Relaxed structures from a DFT study of an N vacancy near the interface of pseudomorphic Al0.25Ga0.75N on GaN(0001)

They can include metastable forms and reference structures, such as a clean host or a free molecule. Learned potentials proposed many of the starting structures, and made any amorphous part.

A periodic cell (Al40Ga280N319, charge -1), relaxed in HSE06:
639
Lattice="12.7344 11.0283 0 -12.7344 11.0283 0 0 0 25.7721" pbc="T T T"
N -3.233 12.837 0.551
N -0.017 1.841 0.717
N -4.786 4.592 0.717
N -1.6 4.596 0.715
N 1.58 4.592 0.717
N 4.767 4.587 0.718
N -6.385 7.339 0.678
N 3.177 7.348 0.712
N 6.361 7.344 0.669
N -3.196 7.352 0.718
N -0.009 7.352 0.67
N -11.158 10.105 0.718
N -7.985 10.097 0.725
N -1.608 10.103 0.707
N 1.586 10.103 0.708
N 4.767 10.102 0.712
N 7.952 10.103 0.713
N 11.128 10.105 0.714
N -9.574 12.861 0.679
N -0.011 12.865 0.704
N 3.177 12.859 0.668
N 6.36 12.864 0.715
N 9.54 12.865 0.671
N -4.789 15.612 0.707
N -1.597 15.612 0.705
N 1.584 15.616 0.71
N 4.768 15.613 0.716
N -3.192 18.376 0.709
N -0.01 18.375 0.669
N 3.171 18.374 0.717
N -4.795 10.076 0.794
N -6.408 12.869 0.795
Ga -3.192 3.671 1.336
Ga -0.011 3.677 1.349
Ga 3.174 3.664 1.338
Ga -4.792 6.437 1.339
Ga -1.6 6.438 1.332
Ga 1.577 6.435 1.334
Ga 4.772 6.426 1.331
Ga -0.014 9.188 1.328
Ga 3.175 9.184 1.343
Ga 6.36 9.175 1.333
Ga 9.541 9.182 1.346
Ga -11.157 11.947 1.34
Ga -4.798 11.936 1.333
Ga 1.584 11.944 1.329
Ga 4.763 11.944 1.334
Ga 7.955 11.945 1.335
Ga 11.125 11.947 1.337
Ga -1.633 11.952 1.286
Ga -3.2 14.666 1.286
Ga -0.008 14.698 1.34
Ga 3.175 14.691 1.335
Ga 6.36 14.701 1.35
Ga -4.786 17.449 1.328
Ga -1.598 17.453 1.33
Ga 1.576 17.457 1.335
Ga 4.766 17.455 1.339
Ga -0.014 20.207 1.336
Ga -9.569 9.182 1.353
Ga -6.395 9.17 1.36
Ga -3.197 9.185 1.354
Ga -7.994 11.938 1.36
Ga -6.381 14.698 1.355
N -3.192 3.671 3.296
N -0.009 3.674 3.304
N 3.173 3.671 3.3
N -4.786 6.43 3.3
N -1.598 6.431 3.294
N 1.581 6.433 3.294
N 4.768 6.431 3.292
N -9.568 9.182 3.309
N -6.389 9.178 3.318
N -3.187 9.183 3.314
N -0.008 9.188 3.289
N 3.176 9.187 3.299
N 6.36 9.183 3.293
N 9.542 9.185 3.3
N -11.156 11.944 3.3
N -7.982 11.938 3.319
N -4.779 11.947 3.302
N -1.611 11.95 3.262
N 1.585 11.944 3.289
N 4.766 11.943 3.293
N 7.953 11.944 3.295
N 11.13 11.944 3.296
N -6.377 14.708 3.314
N -3.192 14.688 3.262
N -0.007 14.7 3.295
N 3.175 14.696 3.294
N 6.36 14.7 3.304
N -4.783 17.456 3.289
N -1.6 17.456 3.289
N 1.579 17.456 3.294
N 4.765 17.455 3.3
N -0.013 20.211 3.296
Ga -0.012 1.835 3.932
Ga -4.782 4.593 3.931
Ga -1.601 4.595 3.93
Ga 1.584 4.594 3.93
Ga 4.766 4.593 3.932
Ga -6.378 7.344 3.941
Ga -3.191 7.348 3.933
Ga 3.176 7.348 3.927
Ga 6.361 7.345 3.928
Ga -0.01 7.352 3.929
Ga -11.157 10.105 3.933
Ga -7.976 10.101 3.944
Ga -4.786 10.105 3.923
Ga -1.6 10.113 3.919
Ga 1.583 10.106 3.924
Ga 4.769 10.104 3.927
Ga 7.95 10.105 3.928
Ga 11.133 10.106 3.93
Ga -9.566 12.864 3.941
Ga -6.378 12.862 3.922
Ga -3.193 12.861 3.927
Ga -0.016 12.859 3.912
Ga 3.174 12.86 3.929
Ga 6.359 12.861 3.929
Ga 9.542 12.864 3.934
Ga -4.777 15.615 3.919
Ga -1.606 15.613 3.912
Ga 1.583 15.617 3.927
Ga 4.765 15.617 3.931
Ga -3.192 18.373 3.925
Ga -0.011 18.374 3.93
Ga 3.172 18.373 3.932
N -0.009 1.836 5.89
N -4.781 4.591 5.89
N -1.599 4.593 5.889
N 1.584 4.594 5.889
N 4.767 4.594 5.891
N -6.374 7.345 5.897
N -3.19 7.348 5.892
N 3.178 7.35 5.886
N 6.362 7.349 5.886
N -0.007 7.351 5.887
N -11.152 10.107 5.892
N -7.97 10.104 5.901
N -4.783 10.106 5.887
N -1.596 10.111 5.881
N 1.586 10.107 5.883
N 4.77 10.106 5.886
N 7.952 10.107 5.887
N 11.135 10.107 5.888
N -9.562 12.865 5.897
N -6.376 12.863 5.887
N -3.188 12.864 5.885
N -0.008 12.862 5.875
N 3.177 12.862 5.886
N 6.361 12.863 5.888
N 9.544 12.864 5.891
N -4.777 15.62 5.881
N -1.6 15.619 5.875
N 1.586 15.619 5.885
N 4.769 15.619 5.889
N -3.19 18.378 5.884
N -0.007 18.377 5.888
N 3.176 18.376 5.891
Ga -3.189 3.674 6.524
Ga -0.006 3.675 6.524
Ga 3.176 3.676 6.525
Ga -4.781 6.429 6.526
Ga -1.598 6.431 6.523
Ga 1.586 6.432 6.521
Ga 4.769 6.431 6.522
Ga -9.56 9.186 6.528
Ga -6.373 9.187 6.523
Ga -3.189 9.19 6.516
Ga -0.007 9.19 6.518
Ga 3.178 9.188 6.52
Ga 6.362 9.187 6.52
Ga 9.544 9.187 6.521
Ga -11.152 11.945 6.527
Ga -7.966 11.946 6.523
Ga -4.783 11.944 6.516
Ga -1.598 11.945 6.518
Ga 1.583 11.944 6.516
Ga 4.77 11.944 6.521
Ga 7.952 11.944 6.523
Ga 11.136 11.945 6.524
Ga -6.372 14.701 6.516
Ga -3.189 14.701 6.518
Ga -0.008 14.7 6.513
Ga 3.177 14.701 6.521
Ga 6.361 14.701 6.523
Ga -4.78 17.457 6.518
Ga -1.599 17.456 6.516
Ga 1.585 17.457 6.522
Ga 4.768 17.457 6.526
Ga -0.008 20.215 6.523
N -3.187 3.675 8.481
N -0.004 3.675 8.484
N 3.179 3.676 8.482
N -4.779 6.431 8.482
N -1.595 6.431 8.48
N 1.589 6.432 8.479
N 4.771 6.433 8.479
N -9.557 9.188 8.486
N -6.371 9.189 8.481
N -3.186 9.189 8.478
N -0.003 9.189 8.476
N 3.18 9.189 8.479
N 6.364 9.189 8.478
N 9.547 9.189 8.48
N -11.148 11.946 8.483
N -7.964 11.947 8.481
N -4.779 11.946 8.475
N -1.595 11.946 8.475
N 1.588 11.946 8.474
N 4.773 11.945 8.478
N 7.955 11.946 8.48
N 11.139 11.946 8.481
N -6.371 14.704 8.478
N -3.187 14.704 8.475
N -0.004 14.703 8.474
N 3.18 14.703 8.477
N 6.364 14.703 8.483
N -4.779 17.46 8.475
N -1.596 17.459 8.474
N 1.588 17.46 8.478
N 4.771 17.459 8.482
N -0.005 20.218 8.48
Ga -0.004 1.836 9.119
Ga -4.777 4.595 9.118
Ga -1.596 4.595 9.118
Ga 1.589 4.596 9.118
Ga 4.771 4.595 9.114
Ga -6.371 7.351 9.114
Ga -3.186 7.351 9.115
Ga -0.003 7.352 9.113
Ga 3.18 7.35 9.115
Ga 6.364 7.351 9.111
Ga -11.148 10.109 9.118
Ga -7.962 10.109 9.115
Ga -4.779 10.109 9.112
Ga -1.594 10.109 9.112
Ga 1.587 10.109 9.112
Ga 4.773 10.108 9.114
Ga 7.954 10.109 9.115
Ga 11.14 10.109 9.116
Ga -9.555 12.866 9.115
Ga -6.37 12.864 9.112
Ga -3.187 12.865 9.108
Ga -0.003 12.864 9.11
Ga 3.18 12.864 9.11
Ga 6.364 12.864 9.116
Ga 9.547 12.866 9.115
Ga -4.778 15.623 9.111
Ga -1.596 15.622 9.11
Ga 1.589 15.622 9.111
Ga 4.771 15.622 9.117
Ga -3.187 18.377 9.112
Ga -0.004 18.379 9.111
Ga 3.179 18.377 9.117
N -0.001 1.837 11.076
N -4.773 4.597 11.075
N -1.595 4.597 11.075
N 1.593 4.597 11.075
N 4.771 4.597 11.071
N -3.184 7.349 11.072
N 3.183 7.349 11.073
N -6.368 7.352 11.069
N -0.001 7.352 11.067
N 6.366 7.353 11.066
N -11.146 10.112 11.075
N -7.958 10.111 11.073
N -4.779 10.111 11.069
N -1.589 10.11 11.069
N 1.59 10.11 11.069
N 4.777 10.111 11.072
N 7.955 10.111 11.073
N 11.144 10.112 11.074
N -9.552 12.867 11.069
N -6.368 12.864 11.069
N -3.184 12.867 11.062
N 0.001 12.864 11.067
N 3.184 12.866 11.065
N 6.367 12.864 11.074
N 9.55 12.867 11.07
N -4.774 15.626 11.068
N -1.594 15.626 11.067
N 1.595 15.626 11.069
N 4.773 15.625 11.074
N -3.185 18.379 11.069
N 0 18.382 11.065
N 3.183 18.378 11.074
Ga -3.184 3.675 11.715
Ga -0.001 3.677 11.704
Ga 3.183 3.675 11.713
Ga -4.778 6.436 11.713
Ga -1.591 6.436 11.713
Ga 1.589 6.435 11.714
Ga 4.777 6.434 11.712
Ga -9.551 9.192 11.702
Ga -6.368 9.189 11.711
Ga -3.184 9.191 11.696
Ga 0 9.188 11.709
Ga 3.183 9.19 11.7
Ga 6.366 9.188 11.712
Ga 9.55 9.191 11.7
Ga -7.961 11.949 11.711
Ga -4.774 11.949 11.707
Ga -1.593 11.948 11.705
Ga 1.595 11.948 11.707
Ga 4.773 11.948 11.711
Ga 7.961 11.949 11.713
Ga 11.14 11.949 11.714
Ga -11.141 11.95 11.714
Ga -6.368 14.705 11.696
Ga -3.184 14.703 11.705
Ga 0.001 14.705 11.693
Ga 3.184 14.702 11.709
Ga 6.367 14.705 11.702
Ga -4.778 17.463 11.708
Ga -1.59 17.464 11.707
Ga 1.59 17.463 11.71
Ga 4.778 17.464 11.713
Ga -0.001 20.217 11.712
N -9.548 9.194 13.649
N -3.182 9.191 13.642
N 3.186 9.19 13.648
N 9.552 9.193 13.647
N -6.367 14.706 13.642
N 0.005 14.708 13.639
N 6.37 14.707 13.649
N -3.182 3.644 13.675
N 3.185 3.643 13.674
N 0.001 3.679 13.652
N -4.804 6.454 13.673
N -1.56 6.453 13.673
N 1.564 6.451 13.674
N 4.807 6.451 13.672
N -6.366 9.158 13.67
N 0.004 9.155 13.668
N 6.369 9.157 13.672
N -11.11 11.968 13.675
N -7.987 11.967 13.67
N -4.743 11.967 13.665
N -1.617 11.965 13.664
N 1.628 11.964 13.666
N 4.749 11.966 13.671
N 7.992 11.967 13.673
N 11.114 11.968 13.674
N -3.181 14.674 13.664
N 3.188 14.672 13.669
N -4.804 17.483 13.667
N -1.559 17.484 13.666
N 1.565 17.482 13.669
N 4.809 17.482 13.673
N 0.002 20.188 13.671
Ga 0.003 1.843 14.294
Ga -4.775 4.598 14.293
Ga -1.588 4.598 14.295
Ga 1.593 4.595 14.294
Ga 4.78 4.594 14.292
Al -6.364 7.357 14.279
Ga -3.182 7.358 14.293
Al 0.002 7.353 14.278
Ga 3.186 7.354 14.293
Al 6.368 7.353 14.276
Ga -11.138 10.112 14.291
Ga -7.957 10.112 14.293
Ga -4.771 10.111 14.286
Ga -1.591 10.107 14.283
Ga 1.596 10.109 14.288
Ga 4.776 10.109 14.29
Ga 7.962 10.11 14.291
Ga 11.143 10.111 14.291
Al -9.547 12.868 14.28
Ga -6.365 12.87 14.286
Al -3.18 12.869 14.266
Ga 0.006 12.871 14.279
Al 3.188 12.868 14.273
Ga 6.37 12.871 14.291
Al 9.553 12.869 14.279
Ga -4.778 15.625 14.282
Ga -1.585 15.627 14.278
Ga 1.594 15.626 14.285
Ga 4.78 15.626 14.29
Ga -3.182 18.384 14.287
Al 0.003 18.384 14.273
Ga 3.187 18.386 14.29
N 0.004 1.877 16.249
N -4.801 4.584 16.249
N 1.567 4.579 16.25
N 4.812 4.577 16.247
N -6.361 7.36 16.173
N -3.18 7.394 16.247
N 0.004 7.353 16.172
N 3.188 7.386 16.248
N 6.369 7.353 16.171
N -11.107 10.097 16.246
N -7.982 10.098 16.248
N -4.74 10.096 16.237
N -1.618 10.088 16.234
N 1.627 10.092 16.243
N 4.749 10.093 16.246
N 7.992 10.094 16.246
N 11.115 10.096 16.246
N -9.543 12.869 16.174
N -6.361 12.905 16.237
N -3.174 12.872 16.156
N 0.014 12.907 16.229
N 3.192 12.87 16.166
N 6.372 12.905 16.246
N 9.555 12.871 16.173
N -4.807 15.611 16.233
N -1.549 15.615 16.229
N 1.571 15.612 16.239
N 4.812 15.612 16.245
N -3.181 18.419 16.242
N 0.006 18.387 16.166
N 3.189 18.422 16.244
N -1.558 4.583 16.25
Al -9.544 9.197 16.848
Al 3.188 9.19 16.848
Al 9.554 9.192 16.846
Ga -4.761 11.956 16.841
Ga -1.583 11.95 16.824
Ga 1.607 11.953 16.845
Ga -3.177 14.71 16.824
Al 0.008 14.709 16.835
Ga 3.19 14.7 16.848
Al 6.373 14.71 16.848
Ga -4.779 17.466 16.85
Ga -1.578 17.471 16.845
Ga 1.591 17.471 16.848
Ga -3.18 3.673 16.855
Al 0.004 3.681 16.852
Ga 3.191 3.67 16.858
Ga -4.778 6.446 16.857
Ga -1.584 6.445 16.858
Ga 1.588 6.439 16.856
Ga 4.787 6.434 16.857
Ga -6.357 9.192 16.86
Al -3.183 9.199 16.851
Ga 0.003 9.184 16.851
Ga 6.37 9.182 16.852
Ga -11.128 11.957 16.855
Ga -7.954 11.957 16.861
Ga 4.774 11.953 16.85
Ga 7.971 11.954 16.852
Ga 11.14 11.955 16.854
Al -6.36 14.701 16.851
Ga 4.789 17.473 16.852
Ga 0.005 20.216 16.851
N 0.003 3.683 18.744
N -9.545 9.198 18.738
N -3.186 9.206 18.741
N 3.19 9.187 18.74
N 9.554 9.194 18.738
N -6.356 14.695 18.741
N 0.013 14.711 18.724
N 6.374 14.71 18.739
N -3.18 3.645 18.811
N 3.192 3.642 18.814
N 4.814 6.444 18.814
N -4.801 6.462 18.813
N -1.562 6.463 18.815
N 1.562 6.453 18.812
N -6.353 9.17 18.814
N 0.005 9.154 18.806
N 6.371 9.152 18.808
N -11.102 11.974 18.809
N -7.972 11.974 18.814
N -4.719 11.981 18.783
N -1.59 11.96 18.764
N 1.641 11.966 18.799
N 4.753 11.966 18.805
N 7.997 11.969 18.808
N 11.115 11.971 18.809
N -3.172 14.698 18.764
N 3.194 14.671 18.803
N -4.804 17.482 18.805
N -1.55 17.492 18.798
N 1.567 17.487 18.803
N 4.816 17.489 18.807
N 0.005 20.19 18.805
Al -3.144 12.889 19.341
Ga 0.006 1.852 19.417
Ga -4.778 4.603 19.417
Ga -1.583 4.602 19.419
Ga 1.593 4.592 19.419
Ga 4.801 4.578 19.43
Al 6.372 7.349 19.414
Al -6.359 7.369 19.417
Ga -3.184 7.385 19.43
Al 0.002 7.357 19.416
Ga 3.191 7.355 19.418
Ga -11.129 10.113 19.415
Ga -7.957 10.113 19.421
Ga -4.759 10.145 19.448
Ga -1.597 10.113 19.41
Ga 1.603 10.106 19.412
Ga 4.773 10.105 19.413
Ga 7.968 10.106 19.413
Ga 11.139 10.109 19.413
Al -9.535 12.868 19.418
Ga -6.329 12.864 19.449
Ga 0.014 12.878 19.398
Al 3.194 12.869 19.408
Ga 6.374 12.879 19.413
Al 9.555 12.872 19.413
Ga -4.775 15.615 19.41
Ga -1.573 15.628 19.398
Ga 1.594 15.625 19.406
Ga 4.79 15.628 19.413
Ga -3.179 18.388 19.41
Al 0.007 18.389 19.408
Ga 3.191 18.397 19.413
N -3.046 12.945 21.169
N 6.37 7.345 21.302
N -6.364 7.368 21.301
N 0 7.356 21.304
N -9.54 12.865 21.302
N 3.203 12.868 21.296
N 9.552 12.873 21.302
N 0.01 18.394 21.296
N 0 1.883 21.373
N -4.805 4.589 21.374
N -1.561 4.592 21.377
N 1.565 4.576 21.376
N 4.833 4.552 21.391
N -3.19 7.426 21.391
N 3.192 7.378 21.376
N -11.111 10.099 21.37
N -7.996 10.091 21.369
N -1.624 10.1 21.367
N 1.63 10.087 21.369
N 4.746 10.087 21.371
N 7.99 10.091 21.37
N 11.108 10.095 21.37
N -4.744 10.153 21.397
N -6.315 12.872 21.398
N 0.046 12.914 21.351
N 6.374 12.908 21.37
N -4.8 15.597 21.367
N -1.526 15.635 21.351
N 1.577 15.614 21.362
N 4.816 15.612 21.369
N -3.183 18.418 21.368
N 3.187 18.423 21.368
Ga -1.568 11.973 21.936
Ga -3.149 14.71 21.936
Ga -3.184 3.676 21.977
Al -0.001 3.685 21.979
Ga 3.194 3.66 21.982
Ga 1.583 6.438 21.977
Ga 4.793 6.415 21.981
Ga -4.786 6.457 21.981
Ga -1.596 6.461 21.982
Al -9.551 9.196 21.977
Ga -6.356 9.212 21.983
Al -3.215 9.247 22.011
Ga -0.008 9.19 21.974
Al 3.186 9.181 21.975
Ga 6.368 9.173 21.974
Al 9.549 9.188 21.974
Ga 4.777 11.95 21.973
Ga -11.127 11.959 21.978
Ga -7.938 11.951 21.984
Ga 1.619 11.952 21.968
Ga 7.969 11.952 21.974
Ga 11.136 11.956 21.975
Al -6.335 14.649 22.011
Al 0.017 14.712 21.96
Ga 3.194 14.698 21.97
Al 6.372 14.711 21.976
Ga -4.78 17.451 21.973
Ga -1.573 17.478 21.968
Ga 1.59 17.472 21.971
Ga 4.789 17.478 21.976
Ga 0.002 20.218 21.974
Ga -4.568 12.067 22.137
N -3.19 3.64 23.933
N 3.174 3.629 23.938
N -0.015 3.689 23.873
N 4.816 6.41 23.938
N -4.822 6.457 23.937
N -1.59 6.486 23.939
N 1.545 6.454 23.934
N -6.44 9.1 23.924
N 6.362 9.135 23.931
N -9.589 9.174 23.87
N -0.023 9.156 23.93
N 3.18 9.174 23.869
N 9.54 9.182 23.867
N -3.289 9.289 23.908
N -8.078 11.936 23.925
N -11.141 11.97 23.935
N -1.57 11.974 23.897
N 1.644 11.958 23.925
N 4.747 11.959 23.93
N 7.989 11.962 23.931
N 11.094 11.967 23.931
N -6.337 14.565 23.908
N -3.15 14.708 23.897
N 0.013 14.708 23.855
N 3.185 14.655 23.927
N 6.368 14.702 23.87
N -4.818 17.455 23.93
N -1.554 17.493 23.925
N 1.549 17.477 23.928
N 4.792 17.462 23.933
N -0.014 20.181 23.931
Al -3.179 12.868 24.349
Ga -0.02 1.851 24.533
Ga 4.811 4.521 24.536
Ga -4.783 4.601 24.534
Ga -1.603 4.616 24.532
Ga 1.584 4.593 24.534
Al -6.389 7.339 24.546
Ga 3.188 7.334 24.53
Al 6.364 7.329 24.54
Ga -3.229 7.425 24.536
Al -0.016 7.361 24.541
Ga -11.157 10.109 24.534
Ga -8.002 10.089 24.531
Ga -1.639 10.125 24.521
Ga 1.585 10.099 24.525
Ga 4.766 10.096 24.53
Ga 7.955 10.099 24.53
Ga 11.125 10.104 24.531
Al -9.578 12.86 24.547
Ga 0.021 12.875 24.521
Al 3.189 12.858 24.539
Ga 6.367 12.869 24.532
Al 9.542 12.868 24.542
Ga -4.786 15.573 24.521
Ga -1.571 15.631 24.521
Ga 1.591 15.619 24.526
Ga 4.775 15.611 24.532
Ga -3.193 18.37 24.525
Al -0.004 18.384 24.54
Ga 3.173 18.378 24.532
Ga -4.997 10.273 24.604
Ga -6.339 12.596 24.605
